Relaxed structures: F-43m LiAlGe(110) on Pm-3m LaAlO3(110)

3 cells of LiAlGe(110) on 4 of LaAlO3(110), with [1-1-2] along [001]; the film is strained by +3.6% and +3.6% in the plane and −1.1% along its normal. The learned potential PET-MAD placed the film on the substrate, for up to three pairs of terminations. DFT then relaxed up to 6 Å on each side of the interface, with the rest of the substrate held and the rest of the film rigid, and the same atoms of each slab alone.

The interface (61 Al, 33 Ge, 28 La, 33 Li and 84 O atoms), relaxed in r2SCAN+rVV10:
239
Lattice="7.5497 0 0 0 10.6769 0 0 0 56" pbc="T T F"
O 1.888 4.324 7.566
O 5.663 4.324 7.566
O 1.888 9.662 7.566
O 5.663 9.662 7.566
O 0.001 2.528 8.466
O 3.776 2.528 8.466
La 0.001 5.275 8.53
La 3.776 5.275 8.53
O 0.001 7.867 8.466
O 3.776 7.867 8.466
La 0.001 10.613 8.53
La 3.776 10.613 8.53
Al 1.889 2.824 8.639
Al 5.664 2.824 8.639
Al 1.889 8.163 8.639
Al 5.664 8.163 8.639
O 1.889 1.278 9.774
O 5.664 1.278 9.774
O 1.889 6.617 9.774
O 5.664 6.617 9.774
O 1.887 3.895 10.092
O 5.662 3.895 10.092
O 1.887 9.234 10.092
O 5.662 9.234 10.092
Al 1.888 0.003 11.249
Al 5.663 0.003 11.249
Al 1.888 5.342 11.249
Al 5.663 5.342 11.249
O 0 0.019 11.25
O 3.775 0.019 11.25
La 3.773 2.647 11.276
La 7.548 2.647 11.276
O 0 5.357 11.25
O 3.775 5.357 11.25
La 3.773 7.986 11.276
La 7.548 7.986 11.276
O 1.888 1.38 12.544
O 5.663 1.38 12.544
O 1.888 6.718 12.544
O 5.663 6.718 12.544
O 1.89 4.064 12.658
O 5.664 4.064 12.658
O 1.89 9.403 12.658
O 5.664 9.403 12.658
La 0 0 13.926
La 3.775 0 13.926
O 0 2.669 13.926
Al 1.887 2.669 13.926
O 3.775 2.669 13.926
Al 5.662 2.669 13.926
La 0 5.338 13.926
La 3.775 5.338 13.926
O 0 8.008 13.926
Al 1.887 8.008 13.926
O 3.775 8.008 13.926
Al 5.662 8.008 13.926
O 1.887 1.335 15.261
O 5.662 1.335 15.261
O 1.887 4.004 15.261
O 5.662 4.004 15.261
O 1.887 6.673 15.261
O 5.662 6.673 15.261
O 1.887 9.342 15.261
O 5.662 9.342 15.261
O 0 0 16.595
Al 1.887 0 16.595
O 3.775 0 16.595
Al 5.662 0 16.595
La 0 2.669 16.595
La 3.775 2.669 16.595
O 0 5.338 16.595
Al 1.887 5.338 16.595
O 3.775 5.338 16.595
Al 5.662 5.338 16.595
La 0 8.008 16.595
La 3.775 8.008 16.595
O 1.887 1.335 17.93
O 5.662 1.335 17.93
O 1.887 4.004 17.93
O 5.662 4.004 17.93
O 1.887 6.673 17.93
O 5.662 6.673 17.93
O 1.887 9.342 17.93
O 5.662 9.342 17.93
La 0 0 19.264
La 3.775 0 19.264
O 0 2.669 19.264
Al 1.887 2.669 19.264
O 3.775 2.669 19.264
Al 5.662 2.669 19.264
La 0 5.338 19.264
La 3.775 5.338 19.264
O 0 8.008 19.264
Al 1.887 8.008 19.264
O 3.775 8.008 19.264
Al 5.662 8.008 19.264
O 1.925 4.076 20.534
O 1.943 9.425 20.513
O 5.646 1.319 20.594
O 5.63 4.015 20.568
O 5.65 6.68 20.618
O 1.896 1.401 20.689
O 1.897 6.753 20.682
O 5.611 9.315 20.669
O 0 5.336 21.844
La 3.799 2.66 21.895
Al 1.855 5.323 21.934
Al 5.695 5.326 21.912
La 3.765 8.018 21.898
O 7.546 10.623 21.851
Al 1.856 10.664 21.945
Al 5.689 0.023 21.988
O 3.773 0.059 22.036
La 7.538 2.641 21.975
O 3.773 5.377 21.966
La 7.534 7.998 21.95
O 1.867 9.192 23.055
O 1.846 3.895 23.157
O 5.713 3.97 23.181
O 5.821 1.368 23.269
O 1.772 6.551 23.442
O 5.749 6.64 23.363
O 5.674 9.424 23.439
O 1.73 1.169 23.503
O 3.757 2.55 24.36
La 3.821 5.277 24.442
O 3.742 7.831 24.473
Al 1.865 8.116 24.485
La 3.731 0.042 24.621
Al 1.93 2.743 24.641
Al 5.61 2.688 24.618
Al 5.637 8.032 24.589
La 7.545 5.24 24.681
O 7.529 7.973 24.698
O 0.055 2.743 24.8
La 0.021 0.043 24.879
O 1.934 9.487 25.641
O 5.493 4.178 25.72
O 2.153 4.303 25.714
O 5.691 1.316 25.923
Li 6.869 2.928 26.801
Li 5.284 5.129 27.248
Ge 5.254 8.802 27.177
Ge 2.444 1.575 27.287
Li 2.499 9.581 27.356
Al 4.982 0.8 27.491
Al 2.239 4.11 27.518
Ge 0.12 5.337 27.787
Al 7.404 7.722 27.893
Al 3.911 7.848 29.297
Al 1.285 0.781 29.386
Ge 6.348 1.714 29.433
Li 3.8 2.565 29.378
Ge 3.833 5.206 29.356
Li 6.413 9.795 29.427
Ge 1.393 8.824 29.506
Al 6.314 4.342 29.617
Li 1.492 6.198 29.676
Ge 5.094 8.774 31.449
Al 5.079 0.788 31.491
Ge 2.555 1.66 31.494
Li 0.092 2.559 31.53
Al 2.573 4.301 31.504
Li 5.082 6.144 31.508
Al 0.044 7.88 31.533
Li 2.636 9.712 31.542
Ge 0.048 5.209 31.597
Al 1.306 0.765 33.594
Ge 6.343 1.658 33.595
Li 3.853 2.563 33.595
Al 6.34 4.324 33.594
Ge 3.826 5.216 33.595
Li 1.336 6.122 33.595
Al 3.823 7.883 33.594
Ge 1.31 8.775 33.595
Li 6.369 9.681 33.595
Al 5.081 0.765 35.676
Ge 2.568 1.658 35.676
Li 0.078 2.563 35.676
Al 2.565 4.324 35.676
Ge 0.052 5.216 35.676
Li 5.111 6.122 35.676
Al 0.048 7.883 35.676
Ge 5.085 8.775 35.676
Li 2.595 9.681 35.676
Al 1.306 0.765 37.757
Ge 6.343 1.658 37.758
Li 3.853 2.563 37.758
Al 6.34 4.324 37.757
Ge 3.826 5.216 37.758
Li 1.336 6.122 37.758
Al 3.823 7.883 37.757
Ge 1.31 8.775 37.758
Li 6.369 9.681 37.758
Al 5.081 0.765 39.839
Ge 2.568 1.658 39.84
Li 0.078 2.563 39.84
Al 2.565 4.324 39.839
Ge 0.052 5.216 39.84
Li 5.111 6.122 39.84
Al 0.048 7.883 39.839
Ge 5.085 8.775 39.84
Li 2.595 9.681 39.84
Al 1.306 0.765 41.921
Ge 6.343 1.658 41.921
Li 3.853 2.563 41.921
Al 6.34 4.324 41.921
Ge 3.826 5.216 41.921
Li 1.336 6.122 41.921
Al 3.823 7.883 41.921
Ge 1.31 8.775 41.921
Li 6.369 9.681 41.921
Al 5.07 0.757 44.01
Ge 2.56 1.65 43.979
Li 0.077 2.561 43.993
Al 2.554 4.316 44.01
Ge 0.044 5.209 43.979
Li 5.11 6.12 43.993
Al 0.037 7.875 44.01
Ge 5.077 8.768 43.979
Li 2.594 9.679 43.993
Li 3.892 2.589 46.032
Li 1.376 6.148 46.032
Li 6.409 9.707 46.032
Al 1.357 0.798 46.127
Ge 6.398 1.692 46.114
Al 6.39 4.357 46.127
Ge 3.881 5.251 46.114
Al 3.873 7.916 46.127
Ge 1.365 8.81 46.114
Al 4.759 0.534 47.676
Al 2.242 4.093 47.676
Al 7.275 7.652 47.676
Ge 2.561 1.652 48.213
Ge 0.045 5.211 48.213
Ge 5.078 8.77 48.213
Li 7.538 2.493 48.447
Li 5.022 6.052 48.447
Li 2.505 9.611 48.447

The strained slab of F-43m LiAlGe(110) alone (33 Al, 33 Ge and 33 Li atoms), relaxed in r2SCAN+rVV10:
99
Lattice="7.5497 0 0 0 10.6769 0 0 0 34.56" pbc="T T F"
Li 0.014 2.519 6.585
Li 5.047 6.077 6.587
Li 2.53 9.636 6.587
Ge 2.57 1.655 6.831
Ge 0.054 5.214 6.831
Ge 5.086 8.773 6.831
Al 4.794 0.558 7.349
Al 2.278 4.117 7.349
Al 7.311 7.676 7.348
Al 1.362 0.804 8.925
Ge 6.412 1.703 8.919
Al 6.396 4.363 8.924
Ge 3.895 5.262 8.92
Al 3.879 7.922 8.925
Ge 1.378 8.821 8.919
Li 3.922 2.609 9.034
Li 1.405 6.168 9.033
Li 6.438 9.727 9.034
Al 5.087 0.766 11.035
Ge 2.566 1.659 11.048
Li 0.086 2.578 11.045
Al 2.57 4.325 11.035
Ge 0.049 5.218 11.048
Li 5.119 6.138 11.045
Al 0.054 7.884 11.035
Ge 5.082 8.777 11.048
Li 2.602 9.697 11.045
Al 1.317 0.775 13.12
Ge 6.354 1.667 13.121
Li 3.864 2.573 13.121
Al 6.35 4.334 13.12
Ge 3.837 5.226 13.121
Li 1.347 6.132 13.121
Al 3.834 7.893 13.12
Ge 1.321 8.785 13.121
Li 6.38 9.691 13.121
Al 5.092 0.775 15.202
Ge 2.579 1.667 15.203
Li 0.089 2.573 15.203
Al 2.575 4.334 15.202
Ge 0.062 5.226 15.203
Li 5.122 6.132 15.203
Al 0.059 7.893 15.202
Ge 5.095 8.785 15.203
Li 2.605 9.691 15.203
Al 1.317 0.775 17.284
Ge 6.354 1.667 17.285
Li 3.864 2.573 17.285
Al 6.35 4.334 17.284
Ge 3.837 5.226 17.285
Li 1.347 6.132 17.285
Al 3.834 7.893 17.284
Ge 1.321 8.785 17.285
Li 6.38 9.691 17.285
Al 5.092 0.775 19.365
Ge 2.579 1.667 19.366
Li 0.089 2.573 19.366
Al 2.575 4.334 19.365
Ge 0.062 5.226 19.366
Li 5.122 6.132 19.366
Al 0.059 7.893 19.365
Ge 5.095 8.785 19.366
Li 2.605 9.691 19.366
Al 1.317 0.775 21.447
Ge 6.354 1.667 21.448
Li 3.864 2.573 21.448
Al 6.35 4.334 21.447
Ge 3.837 5.226 21.448
Li 1.347 6.132 21.448
Al 3.834 7.893 21.447
Ge 1.321 8.785 21.448
Li 6.38 9.691 21.448
Al 5.081 0.767 23.537
Ge 2.571 1.659 23.506
Li 0.088 2.571 23.52
Al 2.564 4.326 23.537
Ge 0.054 5.218 23.506
Li 5.121 6.13 23.52
Al 0.048 7.884 23.537
Ge 5.087 8.777 23.506
Li 2.605 9.689 23.52
Ge 6.409 1.702 25.64
Li 3.903 2.598 25.559
Ge 3.892 5.261 25.64
Li 1.386 6.157 25.559
Ge 1.375 8.82 25.64
Li 6.42 9.716 25.559
Al 1.368 0.807 25.654
Al 6.401 4.366 25.654
Al 3.884 7.925 25.654
Al 4.77 0.543 27.203
Al 2.253 4.102 27.203
Al 7.286 7.661 27.203
Ge 2.572 1.662 27.739
Ge 0.055 5.221 27.739
Ge 5.088 8.78 27.739
Li 0 2.503 27.974
Li 5.033 6.062 27.974
Li 2.516 9.621 27.974
